Relaxed crystal structures

CsGdBeTe3 (Cmcm), relaxed in r2SCAN:
{"group": "Cmcm", "cell": {"a": 4.348, "b": 17.091, "c": 11.735}, "sites": [["Cs", "4c", 0, 0.2603, 0.25], ["Gd", "4a", 0, 0, 0], ["Be", "4c", 0, 0.5388, 0.25], ["Te", "4c", 0, 0.9483, 0.25], ["Te", "8f", 0, 0.3821, 0.5744]]}
